Relaxed structures from a DFT study of one In atom on free-standing monolayer InSe with one Se vacancy in the upper face

They can include metastable forms and reference structures, such as a clean host or a free molecule. Learned potentials proposed many of the starting structures, and made any amorphous part.

A slab (In33Se31, net moment 1 μB), relaxed in r2SCAN+rVV10:
64
Lattice="16.0297 0 0 -8.0149 13.8821 0 0 0 19" pbc="T T F"
Se 7.937 13.872 5.976
Se 3.948 0.013 6.149
Se 11.955 0.007 6.081
Se -2.025 3.531 6.091
Se 12.008 6.956 6.143
Se -2.001 10.419 6.111
Se 1.987 10.422 6.134
Se 5.976 10.395 6.101
Se 10.001 10.406 6.085
Se 7.97 0.022 6.181
Se 1.951 3.469 6.173
Se 5.961 3.469 6.184
Se 9.978 3.482 6.165
Se 3.981 6.925 6.193
Se 7.974 6.928 6.156
Se -0.013 6.96 6.154
In 13.992 1.175 7.32
In 7.983 11.604 7.342
In 1.869 1.111 7.396
In 5.941 1.148 7.436
In 10.006 1.159 7.428
In -0.044 4.646 7.441
In 7.972 4.622 7.446
In 12.007 4.632 7.405
In -2.016 8.12 7.414
In 1.981 8.121 7.431
In 5.985 8.119 7.431
In 9.988 8.114 7.374
In -4.027 11.556 7.355
In -0.013 11.571 7.415
In 4 11.592 7.38
In 3.945 4.607 7.465
In 1.312 0.969 10.146
In 14.293 1.268 10.134
In -3.991 11.559 10.135
In 5.959 1.177 10.229
In 10.086 1.173 10.218
In 7.961 4.609 10.234
In 12.003 4.635 10.192
In -0.032 4.682 10.236
In 9.988 8.023 10.158
In -2.007 8.137 10.205
In 2.013 8.151 10.216
In 6.024 8.161 10.218
In 0.028 11.59 10.202
In 4.08 11.637 10.165
In 8.138 11.867 10.154
In 3.913 4.569 10.252
Se 3.748 0.034 11.314
Se 12.219 0.083 11.398
Se 1.885 3.339 11.443
Se -5.988 10.376 11.422
Se 6.139 10.547 11.406
Se 8.014 0.027 11.469
Se -2.038 3.531 11.508
Se 5.953 3.46 11.533
Se 10 3.486 11.488
Se 7.994 6.94 11.495
Se -4.016 6.961 11.467
Se 0.003 7.008 11.498
Se 4.004 6.95 11.468
Se -1.999 10.463 11.478
Se 2.071 10.485 11.468
In -6.498 12.894 13.024

A slab (In33Se31, net moment 1 μB), relaxed in r2SCAN+rVV10:
64
Lattice="16.0297 0 0 -8.0149 13.8821 0 0 0 19" pbc="T T F"
Se -7.94 13.874 5.973
Se 4.073 0.004 6.072
Se 2.021 3.532 6.085
Se 4.017 6.957 6.142
Se -5.983 10.394 6.101
Se -1.993 10.419 6.131
Se 1.994 10.416 6.108
Se 6.022 10.406 6.083
Se 8.055 0.019 6.175
Se 12.078 0.012 6.153
Se -1.956 3.464 6.173
Se 6.047 3.482 6.162
Se 10.063 3.468 6.181
Se -3.988 6.922 6.192
Se 8.05 6.928 6.155
Se 0.007 6.956 6.151
In 2.039 1.175 7.313
In 8.04 11.606 7.337
In 10.081 1.147 7.433
In 14.158 1.108 7.4
In 6.019 1.157 7.422
In 0.039 4.643 7.438
In 4.018 4.632 7.402
In 8.053 4.622 7.443
In -1.987 8.118 7.429
In 2.009 8.117 7.411
In 6.036 8.115 7.372
In 10.039 8.118 7.431
In -4.005 11.591 7.376
In 0.006 11.569 7.412
In 4.019 11.553 7.355
In 12.079 4.603 7.464
In 14.721 0.95 10.146
In 1.742 1.264 10.129
In 3.977 11.554 10.134
In 7.877 11.866 10.149
In 5.939 1.172 10.212
In 10.054 1.176 10.225
In 4.022 4.635 10.188
In 8.064 4.611 10.231
In 0.026 4.673 10.233
In 6.035 8.026 10.157
In -2.021 8.146 10.213
In 1.997 8.131 10.202
In 9.998 8.161 10.218
In -4.087 11.636 10.161
In -0.038 11.587 10.198
In 12.112 4.562 10.251
Se 12.261 0.031 11.308
Se 3.812 0.081 11.396
Se -1.889 3.324 11.437
Se 5.98 10.379 11.423
Se 9.879 10.551 11.402
Se 8.005 0.023 11.467
Se 2.035 3.527 11.504
Se 6.024 3.485 11.483
Se 10.068 3.459 11.532
Se -4.012 6.946 11.465
Se 8.027 6.941 11.494
Se -0.012 7 11.495
Se 4.01 6.96 11.464
Se -2.08 10.48 11.464
Se 1.987 10.456 11.477
In 6.459 12.903 13.027

A slab (In33Se31, net moment 1 μB), relaxed in r2SCAN+rVV10:
64
Lattice="16.0297 0 0 -8.0149 13.8821 0 0 0 19" pbc="T T F"
Se -7.957 13.862 5.972
Se 1.999 3.521 6.084
Se 3.993 6.946 6.148
Se -2.018 10.4 6.134
Se 1.967 10.399 6.116
Se 5.993 10.393 6.083
Se 10.023 10.376 6.103
Se -3.959 13.868 6.065
Se 8.031 0.001 6.175
Se -1.982 3.444 6.176
Se 6.025 3.468 6.164
Se 10.037 3.453 6.184
Se -0.019 6.936 6.154
Se 8.023 6.917 6.162
Se 12.014 6.904 6.199
Se 4.037 13.878 6.164
In 2.027 1.163 7.31
In 8.014 11.592 7.329
In 5.996 1.142 7.42
In 10.051 1.133 7.439
In 14.139 1.089 7.4
In 0.015 4.623 7.44
In 3.995 4.619 7.404
In 8.029 4.609 7.447
In -2.012 8.099 7.432
In 1.981 8.099 7.417
In 6.011 8.106 7.38
In 10.013 8.102 7.438
In 3.992 11.535 7.366
In -4.029 11.577 7.375
In -0.021 11.554 7.415
In 12.053 4.583 7.469
In 14.697 0.901 10.143
In 1.723 1.25 10.126
In 3.938 11.536 10.145
In 7.827 11.846 10.138
In 5.913 1.158 10.21
In 10.015 1.161 10.23
In -0.005 4.646 10.235
In 3.997 4.624 10.19
In 8.037 4.601 10.235
In 6.006 8.023 10.167
In -2.05 8.126 10.215
In 1.961 8.109 10.208
In 9.969 8.15 10.225
In -4.118 11.625 10.16
In -0.073 11.57 10.202
In 12.087 4.537 10.256
Se 12.21 0.013 11.31
Se 3.789 0.068 11.397
Se 14.116 3.282 11.432
Se 5.948 10.374 11.44
Se 9.838 10.551 11.397
Se 7.97 0.006 11.473
Se 10.038 3.445 11.536
Se 2.011 3.513 11.504
Se 5.998 3.471 11.483
Se 3.982 6.949 11.467
Se 7.998 6.93 11.5
Se 11.989 6.926 11.467
Se -0.046 6.973 11.499
Se 1.947 10.433 11.482
Se -2.117 10.461 11.464
In 6.424 12.937 13.028

A slab (In33Se31, net moment 1 μB), relaxed in r2SCAN+rVV10:
64
Lattice="16.0297 0 0 -8.0149 13.8821 0 0 0 19" pbc="T T F"
In -0.043 2.293 5.815
Se 4.021 0.014 7.719
Se 8.021 6.922 7.747
Se -5.991 10.381 7.677
Se -2.005 10.414 7.74
Se 5.974 10.392 7.69
Se -7.962 13.864 7.698
Se 8.044 0.015 7.798
Se 12.083 0.001 7.811
Se 10.047 3.448 7.777
Se 1.98 3.489 7.793
Se 6.022 3.463 7.762
Se -0.009 6.929 7.775
Se 3.991 6.938 7.759
Se 12.033 6.912 7.78
Se 1.997 10.417 7.757
Se -1.96 3.429 7.902
In 6.005 1.142 9.047
In 4.054 4.645 9.047
In 8.035 4.616 9.037
In -2.007 8.116 9.042
In 1.992 8.113 9.042
In 6.017 8.106 9.002
In 10.018 8.108 9.016
In 8.015 11.468 9.02
In -4.027 11.573 8.988
In -0.008 11.564 9.039
In 2.044 1.127 9.114
In 10.067 1.14 9.085
In 11.989 4.634 9.103
In 4.017 11.544 9.053
In 14.102 1.048 9.197
In 0.025 4.682 9.162
In 5.929 1.155 11.837
In 3.992 4.617 11.837
In 8.048 4.606 11.824
In -2.038 8.146 11.828
In 1.975 8.127 11.832
In 6.015 8.103 11.788
In 9.973 8.16 11.807
In -4.114 11.63 11.774
In -0.047 11.584 11.822
In 4 11.564 11.848
In 7.799 11.838 11.847
In 10.132 1.129 11.874
In 1.632 1.207 11.925
In 12.093 4.557 11.893
In -0.001 4.668 11.948
In 14.617 0.825 11.956
Se 3.815 0.059 13.039
Se 9.866 10.532 13.005
Se 8.007 0.024 13.067
Se 12.217 -0.001 13.07
Se 14.098 3.324 13.089
Se 6.016 3.477 13.088
Se 10.042 3.454 13.129
Se 8.009 6.934 13.071
Se -0.039 7.018 13.14
Se 3.999 6.955 13.06
Se 11.993 6.951 13.062
Se 1.959 10.439 13.103
Se 5.969 10.364 13.119
Se -2.103 10.477 13.069
Se 2.022 3.536 13.185

A slab (In33Se31, net moment 1 μB), relaxed in r2SCAN+rVV10:
64
Lattice="16.0297 0 0 -8.0149 13.8821 0 0 0 19" pbc="T T F"
In 8.012 11.555 5.764
Se 1.996 3.5 7.728
Se -3.963 13.88 7.71
Se 8.046 0.009 7.807
Se -1.969 3.412 7.844
Se 6.027 3.47 7.78
Se 10.049 3.453 7.806
Se -0.009 6.941 7.79
Se 8.022 6.919 7.792
Se 12.022 6.912 7.828
Se 4.01 6.956 7.797
Se -2.017 10.411 7.772
Se 2.011 10.417 7.794
Se 6.035 10.425 7.847
Se 9.987 10.403 7.83
Se 8.062 13.78 7.77
Se 4.045 13.872 7.831
In 2.067 1.179 9.034
In 3.999 4.614 9.036
In -3.99 11.611 9.048
In 10.051 1.148 9.103
In 6.017 1.152 9.054
In 0.023 4.627 9.088
In 8.036 4.596 9.073
In 12.059 4.585 9.105
In -2.001 8.105 9.073
In 1.989 8.102 9.071
In 6.026 8.063 9.083
In 10.014 8.055 9.1
In -0.009 11.565 9.058
In 3.98 11.579 9.123
In 14.084 1.095 9.164
In 8.024 11.552 9.327
In 1.648 1.227 11.849
In 5.929 1.16 11.846
In 3.998 4.618 11.822
In -4.119 11.629 11.837
In -0.051 11.584 11.843
In 14.595 0.877 11.941
In 10.116 1.134 11.893
In 8.046 4.602 11.861
In 12.086 4.553 11.893
In 0.001 4.658 11.881
In -2.037 8.138 11.856
In 1.973 8.118 11.858
In 6.015 8.109 11.871
In 9.972 8.161 11.892
In 3.999 11.563 11.92
In 7.801 11.907 12.136
Se 3.801 0.081 13.039
Se 7.997 0.024 13.088
Se 12.209 0.02 13.085
Se -1.919 3.335 13.094
Se 6.006 3.475 13.107
Se 3.989 6.938 13.092
Se 8.007 6.922 13.135
Se 12.001 6.937 13.1
Se -0.04 6.986 13.138
Se 1.942 10.432 13.134
Se -2.096 10.472 13.099
Se 9.903 10.515 13.124
Se 2.012 3.528 13.153
Se 10.044 3.452 13.156
Se 5.927 10.347 13.236

A slab (In33Se31, net moment 1 μB), relaxed in r2SCAN+rVV10:
64
Lattice="16.0297 0 0 -8.0149 13.8821 0 0 0 19" pbc="T T F"
In 14.046 1.157 5.82
Se 1.998 3.486 7.74
Se 5.969 10.369 7.715
Se 10.021 10.375 7.719
Se -4.002 13.88 7.738
Se 8.016 13.854 7.747
Se 8.046 0 7.823
Se 10.043 3.439 7.805
Se 6.023 3.453 7.781
Se -0.017 6.918 7.79
Se 3.992 6.924 7.774
Se 8.022 6.909 7.777
Se 12.028 6.885 7.819
Se -2.013 10.399 7.765
Se 1.999 10.411 7.784
Se 14.056 3.373 7.944
Se 4.089 13.88 7.926
In 4.007 4.607 9.04
In 6.009 8.076 9.03
In -4.035 11.564 9.015
In 5.995 1.135 9.061
In 2.032 1.177 9.069
In 10.023 1.159 9.135
In 0.071 4.636 9.125
In 8.022 4.605 9.066
In 12.003 4.599 9.14
In -2.009 8.097 9.067
In 1.991 8.089 9.053
In 10.017 8.096 9.051
In -0.017 11.547 9.065
In 4.024 11.479 9.107
In 7.992 11.476 9.051
In 14.14 1.061 9.371
In 4.004 4.613 11.828
In 1.978 8.105 11.843
In 6.011 8.084 11.817
In 9.975 8.145 11.841
In -4.115 11.615 11.799
In -0.054 11.566 11.848
In 10.132 1.121 11.926
In 1.663 1.223 11.892
In 5.933 1.151 11.851
In 12.094 4.537 11.929
In -0.001 4.635 11.922
In 8.048 4.59 11.855
In -2.042 8.129 11.851
In 4.002 11.549 11.905
In 7.792 11.799 11.878
In 14.679 0.788 12.108
Se 3.811 0.055 13.041
Se 9.867 10.519 13.039
Se 8.001 0.008 13.092
Se -1.919 3.325 13.132
Se 6.012 3.467 13.11
Se 3.994 6.937 13.084
Se 8.007 6.92 13.101
Se 11.994 6.935 13.095
Se -0.038 6.983 13.132
Se 1.951 10.416 13.125
Se -2.105 10.461 13.097
Se 4.192 13.865 13.12
Se 10.039 3.444 13.173
Se 2.028 3.53 13.18
Se 5.968 10.339 13.165

A slab (In33Se31, net moment 1 μB), relaxed in r2SCAN+rVV10:
64
Lattice="16.0297 0 0 -8.0149 13.8821 0 0 0 19" pbc="T T F"
In 6.006 12.724 5.796
Se -5.992 10.399 7.749
Se 7.982 0.007 7.827
Se 1.967 3.427 7.846
Se -1.999 3.481 7.767
Se 5.98 3.453 7.808
Se 10.005 3.47 7.799
Se -4.001 6.938 7.802
Se 0.006 6.941 7.798
Se 3.994 6.909 7.821
Se 8.008 6.928 7.797
Se -2.003 10.418 7.798
Se 2.011 10.419 7.79
Se 5.984 10.392 7.797
Se 7.942 13.829 7.754
Se -4.063 13.875 7.841
Se 3.988 13.877 7.815
In 5.958 1.148 9.108
In 9.963 1.181 9.101
In 14.023 1.203 9.146
In -0.02 4.634 9.105
In 3.973 4.588 9.107
In 7.985 4.61 9.075
In 12.033 4.618 9.064
In 6.001 8.038 9.094
In -1.994 8.105 9.075
In 1.996 8.102 9.079
In 10.02 8.108 9.057
In -4.019 11.548 9.097
In 8.053 11.511 9.135
In -0.003 11.561 9.082
In 3.982 11.553 9.118
In 1.953 1.124 9.185
In 12.032 4.625 11.849
In 10.021 8.107 11.843
In 5.899 1.137 11.897
In 10.102 1.16 11.894
In 3.939 4.554 11.896
In 7.975 4.601 11.863
In -0.004 4.657 11.9
In -1.978 8.12 11.864
In 2.032 8.141 11.865
In 6.052 8.167 11.887
In -4 11.558 11.892
In 0.045 11.579 11.867
In 4.105 11.626 11.894
In 8.249 11.838 11.949
In 1.401 0.832 11.95
In 14.398 1.236 11.957
Se 3.806 0.009 13.076
Se 8.02 0.025 13.101
Se 12.219 0.079 13.091
Se 1.919 3.323 13.083
Se 10.014 3.484 13.125
Se -3.996 6.95 13.104
Se 4.028 6.942 13.102
Se 8.023 6.93 13.117
Se 0.037 6.99 13.147
Se -1.958 10.433 13.143
Se 2.082 10.463 13.138
Se 6.167 10.531 13.092
Se 5.98 3.454 13.163
Se -2.016 3.558 13.204
Se -5.951 10.357 13.196

A slab (In33Se31, net moment 1 μB), relaxed in r2SCAN+rVV10:
64
Lattice="16.0297 0 0 -8.0149 13.8821 0 0 0 19" pbc="T T F"
Se -1.998 3.536 6.705
Se -3.984 6.953 6.73
Se -5.95 10.38 6.695
Se 5.949 10.364 6.682
Se 3.941 13.853 6.689
Se 5.972 3.45 6.821
Se 1.961 3.489 6.783
Se 10.021 3.462 6.806
Se 3.971 6.914 6.756
Se 8.008 6.946 6.805
Se 2.018 10.421 6.845
Se -4.012 13.838 6.779
Se -0.039 13.867 6.757
Se -0.001 6.917 6.862
Se -2.025 10.424 6.859
Se 7.924 13.822 7.947
In 9.983 1.115 8.035
In 12.038 4.668 8.032
In 5.954 8.087 8.032
In 10.061 8.092 8.028
In 6 1.122 8.077
In -0.038 4.589 8.13
In 3.971 4.637 8.078
In 8.001 4.62 8.053
In -2.018 8.091 8.089
In 2.014 8.094 8.088
In -4.064 11.554 8.123
In 0.001 11.581 8.088
In 4.061 11.597 8.066
In 2.217 1.279 8.169
In 13.596 1.397 8.196
In 8.008 11.056 8.196
In 10.008 1.137 10.83
In 8.008 4.624 10.826
In 12.022 4.69 10.827
In 5.986 8.099 10.827
In 10.068 8.071 10.823
In 8.004 13.878 10.778
In 6.051 1.133 10.871
In -0.014 4.604 10.939
In 4.006 4.68 10.872
In -2.009 8.099 10.872
In 2.035 8.113 10.867
In -4.042 11.572 10.933
In 0.025 11.591 10.866
In 4.098 11.621 10.876
In 2.389 1.392 10.969
In 13.743 1.45 10.994
In 8.115 11.184 10.992
Se 6.008 3.47 12.109
Se 10.026 3.474 12.069
Se 8.02 6.947 12.067
Se 0.019 6.97 12.126
Se -1.976 10.421 12.124
Se 2.052 10.443 12.098
Se 8.034 0.006 12.167
Se 11.926 0.005 12.243
Se -4 6.949 12.161
Se 4.02 6.959 12.169
Se 5.961 10.322 12.243
Se 2.044 3.606 12.3
Se -2.078 3.681 12.318
Se -5.873 10.247 12.311
Se -3.882 13.855 12.293

A slab (In33Se31, net moment 1 μB), relaxed in r2SCAN+rVV10:
64
Lattice="16.0297 0 0 -8.0149 13.8821 0 0 0 19" pbc="T T F"
Se 0 0.028 6.102
Se 2.01 3.49 6.22
Se 13.994 3.472 6.229
Se -0.032 6.944 6.244
Se 3.945 13.849 6.216
Se -3.995 13.875 6.215
Se 6.015 3.492 6.28
Se 10.001 3.482 6.298
Se 11.978 6.942 6.33
Se 3.996 6.962 6.293
Se 7.997 6.968 6.305
Se -2.034 10.401 6.266
Se 1.957 10.396 6.272
Se 5.975 10.435 6.278
Se 9.991 10.431 6.282
Se -0.023 13.878 6.279
In 14.017 1.112 7.435
In 1.984 1.145 7.465
In 10.006 1.148 7.536
In 5.982 1.164 7.53
In -0.014 4.616 7.48
In 3.99 4.633 7.532
In 1.962 8.088 7.547
In -4.025 11.587 7.537
In -0.039 11.559 7.548
In 3.955 11.565 7.549
In 7.986 11.66 7.509
In 12.027 4.608 7.56
In 8.005 4.653 7.573
In -2.018 8.098 7.552
In 5.993 8.137 7.569
In 9.984 8.143 7.591
In 14.12 0.738 10.216
In 1.871 0.955 10.278
In 5.988 1.179 10.314
In 9.994 1.151 10.321
In -0.007 4.563 10.257
In 4.024 4.634 10.319
In -2.031 8.075 10.336
In 1.944 8.053 10.336
In 3.91 11.529 10.343
In -4.051 11.593 10.325
In -0.066 11.551 10.337
In 7.844 12.051 10.298
In 12.026 4.565 10.355
In 8.021 4.673 10.361
In 6.004 8.172 10.356
In 9.948 8.215 10.38
Se 14.109 3.182 11.471
Se 1.989 3.381 11.512
Se 9.838 10.635 11.534
Se 3.999 0.02 11.596
Se 6.014 3.487 11.613
Se 10.009 3.457 11.629
Se -0.052 6.846 11.597
Se 11.977 6.931 11.592
Se 3.987 6.954 11.602
Se 7.986 6.988 11.649
Se -2.073 10.389 11.612
Se 1.917 10.361 11.622
Se 6.006 10.519 11.58
Se 3.952 13.848 11.6
Se -0.034 13.878 11.593
In 0.022 1.052 12.898

A slab (In33Se31, net moment 1 μB), relaxed in r2SCAN+rVV10:
64
Lattice="16.0297 0 0 -8.0149 13.8821 0 0 0 19" pbc="T T F"
Se 1.959 3.559 6.703
Se 3.945 6.975 6.73
Se -5.989 10.388 6.683
Se 5.91 10.402 6.697
Se -3.979 13.874 6.687
Se 8.014 0.007 6.757
Se -2.002 3.51 6.783
Se 5.969 3.484 6.806
Se 10.017 3.471 6.823
Se 12.017 6.936 6.756
Se 7.982 6.968 6.805
Se -2.058 10.442 6.844
Se 3.973 13.86 6.782
Se -0.04 6.938 6.861
Se 1.986 10.446 6.859
Se -7.962 13.847 7.945
In 6.006 1.136 8.035
In 3.952 4.689 8.032
In 5.928 8.114 8.029
In 10.034 8.11 8.033
In 9.988 1.143 8.078
In 0 4.609 8.128
In 7.988 4.641 8.053
In 12.019 4.66 8.078
In -2.055 8.116 8.087
In 1.978 8.112 8.088
In -4.1 11.62 8.066
In -0.041 11.602 8.087
In 4.024 11.576 8.124
In 13.773 1.302 8.172
In 2.4 1.422 8.198
In 7.982 11.082 8.196
In 16 0.015 10.774
In 5.981 1.159 10.829
In 7.981 4.646 10.826
In 3.968 4.71 10.827
In 5.92 8.091 10.825
In 10.002 8.121 10.827
In 9.937 1.154 10.872
In -0.026 4.625 10.938
In 11.983 4.7 10.872
In -2.075 8.134 10.865
In 1.969 8.119 10.87
In -4.138 11.643 10.876
In -0.066 11.613 10.865
In 4 11.593 10.934
In 13.599 1.409 10.974
In 2.245 1.469 10.995
In 7.87 11.203 10.993
Se 5.964 3.495 12.069
Se 9.981 3.492 12.109
Se -0.06 6.99 12.125
Se 7.969 6.969 12.068
Se 1.933 10.441 12.124
Se -2.093 10.464 12.097
Se 4.064 0.026 12.243
Se 7.955 0.027 12.167
Se 3.959 6.97 12.162
Se 11.969 6.98 12.168
Se 10.026 10.345 12.243
Se -2.083 3.625 12.3
Se 2.038 3.702 12.317
Se 5.829 10.266 12.313
Se 3.838 13.875 12.296

A slab (In33Se31, net moment 1 μB), relaxed in r2SCAN+rVV10:
64
Lattice="16.0297 0 0 -8.0149 13.8821 0 0 0 19" pbc="T T F"
Se 15.919 0.009 5.974
Se 3.915 0.031 6.148
Se 11.922 0.025 6.075
Se 13.973 3.55 6.086
Se 11.977 6.975 6.14
Se -2.033 10.437 6.108
Se 1.955 10.44 6.13
Se 5.946 10.414 6.1
Se 9.968 10.425 6.085
Se 7.938 0.04 6.177
Se 1.919 3.487 6.171
Se 5.929 3.487 6.181
Se 9.946 3.5 6.162
Se 3.95 6.944 6.19
Se 7.942 6.946 6.153
Se -0.045 6.978 6.151
In 13.958 1.194 7.316
In 7.952 11.624 7.344
In 1.835 1.129 7.394
In 5.909 1.166 7.433
In 9.974 1.177 7.423
In 7.94 4.641 7.443
In -0.076 4.665 7.438
In 11.976 4.651 7.402
In -2.048 8.139 7.411
In 1.95 8.139 7.428
In 5.954 8.137 7.428
In 9.956 8.131 7.371
In -4.058 11.574 7.354
In -0.044 11.589 7.412
In 3.968 11.61 7.376
In 3.914 4.626 7.462
In 1.276 0.99 10.144
In 14.259 1.286 10.13
In -4.021 11.577 10.133
In 5.926 1.195 10.226
In 10.054 1.191 10.214
In 3.881 4.588 10.249
In 7.928 4.628 10.231
In -0.064 4.701 10.233
In 11.972 4.654 10.189
In 9.957 8.04 10.156
In -2.038 8.155 10.202
In 1.983 8.17 10.212
In 5.994 8.179 10.215
In -0.002 11.608 10.198
In 4.048 11.656 10.161
In 8.111 11.889 10.157
Se 3.715 0.052 11.312
Se 12.186 0.102 11.394
Se 1.853 3.357 11.439
Se 10.013 10.392 11.418
Se 6.109 10.567 11.402
Se 7.982 0.045 11.465
Se 5.921 3.479 11.53
Se 9.969 3.505 11.484
Se 13.96 3.549 11.505
Se -0.028 7.027 11.495
Se 3.973 6.969 11.465
Se 7.963 6.958 11.493
Se 11.983 6.978 11.464
Se -2.029 10.481 11.476
Se 2.04 10.503 11.465
In -6.527 12.911 13.026

A slab (In33Se31, net moment 1 μB), relaxed in r2SCAN+rVV10:
64
Lattice="16.0297 0 0 -8.0149 13.8821 0 0 0 19" pbc="T T F"
Se 1.965 3.613 6.663
Se 5.833 10.313 6.664
Se 8.003 13.848 6.715
Se 5.991 3.461 6.825
Se -0.041 6.935 6.848
Se 7.977 6.901 6.825
Se -1.971 10.351 6.762
Se 1.952 10.388 6.847
Se 10.002 10.351 6.848
Se -3.998 13.864 6.845
Se 10.012 3.433 6.867
Se 14.026 3.44 6.877
Se 3.964 6.925 6.856
Se 12.016 6.888 6.859
Se 3.998 13.835 6.877
Se 0.007 13.852 6.859
In 1.952 1.329 7.959
In -3.935 11.486 8.048
In 7.802 11.468 7.961
In 6.015 1.15 8.099
In 14.07 1.09 8.121
In -0.004 4.625 8.125
In 3.963 4.596 8.084
In 7.997 4.596 8.118
In 9.99 8.036 8.1
In -2.032 8.082 8.125
In 1.959 8.083 8.125
In 5.981 8.091 8.084
In -0.036 11.539 8.125
In 3.971 11.511 8.125
In 10.025 1.121 8.151
In 12.021 4.578 8.151
In -6.119 12.747 9.69
In 14.445 0.871 10.896
In 10.069 1.115 10.937
In 5.952 1.153 10.875
In 1.513 1.515 10.894
In 12.049 4.542 10.938
In 3.974 4.594 10.877
In 8.011 4.589 10.907
In -0.026 4.661 10.933
In -2.041 8.08 10.921
In 1.956 8.084 10.91
In 5.988 8.082 10.877
In 9.956 8.089 10.875
In -0.039 11.547 10.921
In 3.928 11.512 10.933
In 7.422 11.756 10.895
In -3.828 11.425 10.956
Se 3.769 0.038 11.915
Se 9.831 10.539 11.914
Se 14.081 3.308 12.122
Se 3.981 6.915 12.131
Se 4.136 13.853 12.123
Se 10.011 3.434 12.204
Se 5.979 3.451 12.167
Se 7.979 6.917 12.168
Se 11.975 6.92 12.162
Se -0.052 6.954 12.214
Se 1.93 10.387 12.215
Se -0.042 13.871 12.162
Se 1.991 3.651 12.337
Se -1.948 10.338 12.337
Se 5.813 10.271 12.336

A slab (In33Se31, net moment 1 μB), relaxed in r2SCAN+rVV10:
64
Lattice="16.0297 0 0 -8.0149 13.8821 0 0 0 19" pbc="T T F"
Se 7.934 13.839 5.974
Se 14.003 3.498 6.085
Se 12.007 6.923 6.142
Se -2.001 10.383 6.11
Se 1.987 10.385 6.131
Se 5.977 10.359 6.1
Se 10.001 10.371 6.084
Se 3.936 13.853 6.073
Se 1.95 3.43 6.174
Se 5.96 3.433 6.183
Se 9.976 3.447 6.162
Se -0.013 6.923 6.152
Se 3.982 6.888 6.193
Se 7.973 6.893 6.155
Se -4.069 13.86 6.152
Se -0.047 13.867 6.177
In 13.986 1.141 7.314
In 7.983 11.57 7.339
In 1.865 1.074 7.399
In 5.941 1.113 7.435
In 10.005 1.124 7.422
In -0.045 4.609 7.439
In 7.971 4.587 7.444
In 12.006 4.598 7.401
In -2.016 8.084 7.412
In 1.981 8.085 7.429
In 5.985 8.083 7.431
In 9.987 8.08 7.373
In -4.026 11.519 7.356
In -0.012 11.535 7.413
In 3.999 11.557 7.376
In 3.944 4.57 7.466
In 1.305 0.92 10.147
In 14.285 1.233 10.129
In -3.985 11.521 10.136
In 5.964 1.142 10.227
In 10.084 1.138 10.213
In -0.033 4.641 10.234
In 7.959 4.576 10.232
In 12.002 4.601 10.188
In 9.989 7.99 10.158
In -2.004 8.099 10.203
In 2.014 8.114 10.213
In 6.025 8.127 10.218
In 0.031 11.553 10.199
In 4.081 11.603 10.161
In 8.146 11.831 10.15
In 3.911 4.53 10.252
Se -4.258 13.879 11.312
Se 12.214 0.048 11.395
Se 1.882 3.294 11.439
Se 10.044 10.342 11.424
Se 6.144 10.517 11.402
Se 5.954 3.425 11.532
Se 9.999 3.452 11.483
Se 13.989 3.495 11.505
Se 4.005 6.913 11.466
Se 7.995 6.906 11.494
Se 12.014 6.926 11.465
Se 0.005 6.968 11.496
Se -1.994 10.424 11.477
Se 2.074 10.448 11.465
Se 0.002 13.872 11.467
In -6.482 12.865 13.026

A slab (In33Se31, net moment 1 μB), relaxed in r2SCAN+rVV10:
64
Lattice="16.0297 0 0 -8.0149 13.8821 0 0 0 19" pbc="T T F"
Se -0.004 0.031 6.713
Se -3.872 13.802 6.663
Se 3.864 13.802 6.663
Se 2.025 3.512 6.846
Se 6.026 3.483 6.824
Se 9.998 3.483 6.824
Se 13.998 3.513 6.846
Se -0.003 7.025 6.762
Se -1.997 10.404 6.848
Se 1.99 10.404 6.847
Se -4.024 6.988 6.86
Se 4.017 6.987 6.859
Se 8.012 6.98 6.867
Se -6.005 10.452 6.878
Se 5.999 10.452 6.878
Se -0.004 13.878 6.855
In 2.157 1.049 7.958
In 13.864 1.049 7.958
In -0.003 4.757 8.048
In 5.993 1.159 8.083
In 10.029 1.159 8.083
In 4.036 4.659 8.1
In 8.012 4.653 8.118
In 11.988 4.659 8.099
In -1.999 8.107 8.125
In 1.993 8.106 8.125
In -3.979 11.591 8.125
In -0.003 11.563 8.125
In 3.972 11.591 8.125
In 8.012 11.665 8.122
In 6.016 8.146 8.151
In 10.008 8.147 8.151
In -0.007 2.235 9.689
In 2.1 0.578 10.891
In 13.924 0.572 10.894
In 5.998 1.169 10.877
In 10.025 1.169 10.876
In 4.008 4.602 10.875
In 12.017 4.602 10.874
In 8.012 4.668 10.907
In -2.004 8.1 10.921
In 1.998 8.1 10.921
In 6.034 8.188 10.938
In 9.991 8.188 10.938
In -3.959 11.553 10.933
In -0.003 11.559 10.91
In 3.952 11.552 10.933
In 8.015 12.1 10.897
In -0.002 4.879 10.957
Se 1.95 3.269 11.915
Se 14.075 3.268 11.913
Se 8.011 0.015 12.13
Se -6.089 10.564 12.124
Se 6.085 10.565 12.122
Se 6.012 3.477 12.168
Se 10.013 3.477 12.167
Se 4.01 6.936 12.162
Se 12.014 6.935 12.161
Se 8.012 6.978 12.204
Se -1.985 10.386 12.214
Se 1.978 10.385 12.215
Se -0.003 7.05 12.337
Se -3.826 13.807 12.335
Se 3.818 13.805 12.336
